Relaxed structures from a DFT study of the reaction SiH4(g) + Cl* → H* + SiH3Cl(g) (exchange with a surface group; the two bonds swap partners) at a surface Ge atom on Cl-covered Ge(001)-2×1

They can include metastable forms and reference structures, such as a clean host or a free molecule. Learned potentials proposed many of the starting structures, and made any amorphous part.

A slab (Cl16Ge112H36Si), relaxed in r2SCAN+rVV10 with the first 64 atoms held:
165
Lattice="16.001 0 0 0 16.001 0 0 0 27.5" pbc="T T F"
H 2 0.829 6
H 6 0.829 6
H 10.001 0.829 6
H 14.001 0.829 6
H 2 3.171 6
H 6 3.171 6
H 10.001 3.171 6
H 14.001 3.171 6
H 2 4.829 6
H 6 4.829 6
H 10.001 4.829 6
H 14.001 4.829 6
H 2 7.171 6
H 6 7.171 6
H 10.001 7.171 6
H 14.001 7.171 6
H 2 8.83 6
H 6 8.83 6
H 10.001 8.83 6
H 14.001 8.83 6
H 2 11.172 6
H 6 11.172 6
H 10.001 11.172 6
H 14.001 11.172 6
H 2 12.83 6
H 6 12.83 6
H 10.001 12.83 6
H 14.001 12.83 6
H 2 15.172 6
H 6 15.172 6
H 10.001 15.172 6
H 14.001 15.172 6
Ge 2 2 7
Ge 6 2 7
Ge 10.001 2 7
Ge 14.001 2 7
Ge 2 6 7
Ge 6 6 7
Ge 10.001 6 7
Ge 14.001 6 7
Ge 2 10.001 7
Ge 6 10.001 7
Ge 10.001 10.001 7
Ge 14.001 10.001 7
Ge 2 14.001 7
Ge 6 14.001 7
Ge 10.001 14.001 7
Ge 14.001 14.001 7
Ge 0 2 8.414
Ge 4 2 8.414
Ge 8.001 2 8.414
Ge 12.001 2 8.414
Ge 0 6 8.414
Ge 4 6 8.414
Ge 8.001 6 8.414
Ge 12.001 6 8.414
Ge 0 10.001 8.414
Ge 4 10.001 8.414
Ge 8.001 10.001 8.414
Ge 12.001 10.001 8.414
Ge 0 14.001 8.414
Ge 4 14.001 8.414
Ge 8.001 14.001 8.414
Ge 12.001 14.001 8.414
Ge 4.027 0 9.822
Ge 7.971 0.001 9.821
Ge 12.03 0 9.821
Ge 15.974 0 9.823
Ge 4.026 4 9.823
Ge 7.971 4 9.821
Ge 12.03 3.999 9.821
Ge 15.974 4.001 9.823
Ge 4.028 8.001 9.824
Ge 7.973 8.002 9.823
Ge 12.028 8.001 9.824
Ge 15.973 8.001 9.824
Ge 4.028 12 9.824
Ge 7.973 12 9.823
Ge 12.027 11.999 9.824
Ge 15.973 12 9.824
Ge 2 -0.001 11.161
Ge 10.001 0.003 11.153
Ge 2 4.001 11.161
Ge 10 3.997 11.153
Ge 2 8.001 11.161
Ge 10 8.004 11.162
Ge 2 12 11.161
Ge 10 11.997 11.162
Ge 5.999 0 11.309
Ge 14.002 0 11.309
Ge 5.999 4.001 11.309
Ge 14.002 4.001 11.309
Ge 6.001 8.003 11.312
Ge 14 8.002 11.311
Ge 6.001 11.999 11.312
Ge 14 11.999 11.312
Ge 2 2 12.537
Ge 10.001 2 12.531
Ge 2 6.001 12.538
Ge 10.001 5.996 12.524
Ge 2 10.001 12.539
Ge 9.999 10 12.549
Ge 2 14.001 12.538
Ge 10.001 14.005 12.525
Ge 5.999 2 12.764
Ge 14.002 2 12.765
Ge 6 6.001 12.766
Ge 14.001 6.001 12.766
Ge 6.004 10.001 12.774
Ge 13.997 10 12.773
Ge 5.999 14.001 12.765
Ge 14.001 14.001 12.765
Ge 0.089 2 14.08
Ge 3.911 2 14.08
Ge 8.09 2.001 14.074
Ge 11.911 2 14.074
Ge 0.088 6 14.082
Ge 3.911 6 14.081
Ge 8.096 5.999 14.068
Ge 11.905 6 14.069
Ge 0.088 10 14.082
Ge 3.911 10.001 14.083
Ge 8.092 10 14.099
Ge 11.908 10.001 14.096
Ge 0.088 14 14.081
Ge 3.911 14.001 14.082
Ge 8.095 14.004 14.067
Ge 11.906 14.003 14.069
Ge 0.739 -0.001 15.335
Ge 3.261 0 15.336
Ge 8.74 0.001 15.329
Ge 11.261 0.001 15.329
Ge 0.738 3.999 15.337
Ge 3.261 4 15.336
Ge 8.74 4 15.329
Ge 11.26 4 15.328
Ge 0.74 8 15.336
Ge 3.26 8.001 15.336
Ge 8.735 7.988 15.347
Ge 11.268 7.99 15.346
Ge 0.739 12 15.338
Ge 3.26 12.001 15.338
Ge 8.735 12.014 15.342
Ge 11.266 12.012 15.344
Cl 8.001 0.009 17.348
Cl 12 0.007 17.349
Cl 8.002 3.994 17.349
Cl 12 3.993 17.347
Cl 7.89 7.902 17.326
Cl 12.111 7.918 17.324
Cl 7.904 12.095 17.326
Cl 12.089 12.078 17.33
Cl 0 0 17.355
Cl 3.999 0.001 17.356
Cl 0.001 3.999 17.357
Cl 3.997 4 17.357
Cl 0.016 8.001 17.361
Cl 3.985 8.003 17.36
Cl 0.015 12 17.362
Cl 3.984 12.001 17.362
H 10.001 9.979 18.301
Si 9.805 9.928 19.766
H 8.37 10.123 20.081
H 10.251 8.609 20.275
H 10.604 11.003 20.401
